Relaxed structures: InP/In0.25Al0.75As on InP(110)

Each layer is strained to the substrate's lattice, and an alloy is one quasirandom cell.

A superlattice of the two layers (Al24As32In40P32), relaxed in r2SCAN:
128
Lattice="8.3226 0 0 0 11.77 0 0 0 32.7645" pbc="T T T"
P 6.242 10.227 0.949
P 2.082 4.322 0.966
P 6.24 4.33 0.981
In 0.002 5.827 0.995
In 4.159 5.829 1.001
P 2.081 10.225 0.986
In 0.001 11.722 1.014
In 4.16 11.726 0.99
P 4.162 1.395 3.096
P 8.322 1.399 3.107
In 2.082 2.873 3.076
In 6.241 2.875 3.083
P 0 7.28 3.093
P 4.162 7.281 3.096
In 2.081 8.758 3.08
In 6.242 8.761 3.056
P 2.081 4.344 5.162
P 6.242 4.344 5.166
In 0 5.818 5.182
In 4.162 5.818 5.181
P 2.081 10.225 5.166
P 6.242 10.221 5.156
In 4.162 11.699 5.182
In 8.322 11.697 5.182
In 2.082 2.876 7.249
In 6.241 2.876 7.249
In 2.081 8.757 7.25
In 6.242 8.759 7.25
P 0 1.403 7.258
P 4.162 1.399 7.268
P 0 7.285 7.269
P 4.162 7.286 7.265
P 2.082 4.346 9.335
P 6.241 4.346 9.33
P 2.081 10.23 9.329
P 6.243 10.225 9.339
In -0.001 11.699 9.335
In 0 5.82 9.359
In 4.162 5.821 9.352
In 4.163 11.701 9.358
P 0 1.395 11.416
In 2.082 2.867 11.41
In 6.242 2.868 11.403
P 4.161 7.294 11.438
In 2.08 8.764 11.41
In 6.244 8.765 11.432
P 4.163 1.391 11.456
P 0.001 7.286 11.454
P 2.087 4.338 13.488
P 6.237 4.348 13.47
In 0.003 5.811 13.545
In 4.16 5.811 13.514
P 2.081 10.228 13.493
P 6.243 10.227 13.527
In 0.002 11.708 13.507
In 4.161 11.706 13.562
P 8.319 1.464 15.552
In 2.101 2.91 15.596
In 6.225 2.908 15.561
P 4.162 7.237 15.636
In 2.096 8.732 15.552
In 6.227 8.736 15.597
P 4.17 1.383 15.691
P 0 7.27 15.66
Al 4.178 0.008 17.629
As 2.081 4.61 17.627
As 6.242 4.577 17.6
Al 4.178 5.95 17.621
Al 8.306 5.956 17.629
As 2.182 10.36 17.598
In 8.3 11.765 17.615
As 6.136 10.276 17.731
As 4.161 1.377 19.679
In 2.101 3.015 19.717
In 6.221 3.014 19.712
As 4.261 7.328 19.69
As 8.222 7.355 19.683
In 2.094 8.842 19.724
Al 6.224 8.848 19.739
As 0 1.461 19.77
Al 4.174 0.033 21.745
Al 4.175 5.962 21.741
Al 8.307 5.971 21.742
As 6.242 10.358 21.736
Al 8.308 0.04 21.754
As 2.089 4.605 21.808
As 6.233 4.581 21.82
As 2.078 10.443 21.822
As 8.316 1.662 23.625
As 4.173 1.578 23.708
Al 2.095 3.038 23.713
Al 6.23 3.025 23.714
As 0.001 7.483 23.71
As 4.16 7.458 23.699
Al 2.096 8.868 23.709
Al 6.227 8.862 23.711
As 6.242 4.557 25.64
As 2.182 10.348 25.646
Al 4.177 0.029 25.669
In 8.305 0.02 25.685
As 2.081 4.582 25.65
Al 4.176 5.962 25.679
Al 8.308 5.966 25.676
As 6.139 10.268 25.728
As 4.162 1.384 27.719
As 4.262 7.319 27.749
As 8.223 7.354 27.727
In 2.103 3.027 27.782
In 6.221 3.027 27.79
In 2.097 8.843 27.794
Al 6.223 8.848 27.764
As 0 1.47 27.85
Al 4.176 0.031 29.768
Al 8.306 0.033 29.815
Al 4.177 5.973 29.808
Al 8.306 5.979 29.782
As 6.241 10.359 29.763
As 2.084 4.614 29.89
As 6.238 4.586 29.917
As 2.08 10.449 29.893
As 4.167 1.61 31.673
As 8.317 1.609 31.713
As 0.002 7.513 31.708
As 4.159 7.52 31.718
Al 2.08 3.002 31.769
Al 6.243 2.998 31.798
Al 2.08 8.896 31.803
Al 6.242 8.891 31.762
